Relaxed crystal structures

LaRh (P213), relaxed in r2SCAN+rVV10:
{"group": "P2_13", "cell": {"a": 5.784}, "sites": [["La", "4a", 0.2351, 0.2351, 0.2351], ["Rh", "4a", 0.7665, 0.7665, 0.7665]]}

LaPt (Fm-3m), relaxed in r2SCAN+rVV10:
{"group": "Fm-3m", "cell": {"a": 5.97}, "sites": [["La", "4a", 0, 0, 0], ["Pt", "4b", 0.5, 0.5, 0.5]]}

LaTh (Fd-3m), relaxed in r2SCAN+rVV10:
{"group": "Fd-3m", "origin": 2, "cell": {"a": 10.172}, "sites": [["La", "16c", 0, 0, 0], ["Th", "16d", 0.5, 0.5, 0.5]]}

LaRu (Pm-3m), relaxed in r2SCAN+rVV10:
{"group": "Pm-3m", "cell": {"a": 3.533}, "sites": [["La", "1a", 0, 0, 0], ["Ru", "1b", 0.5, 0.5, 0.5]]}
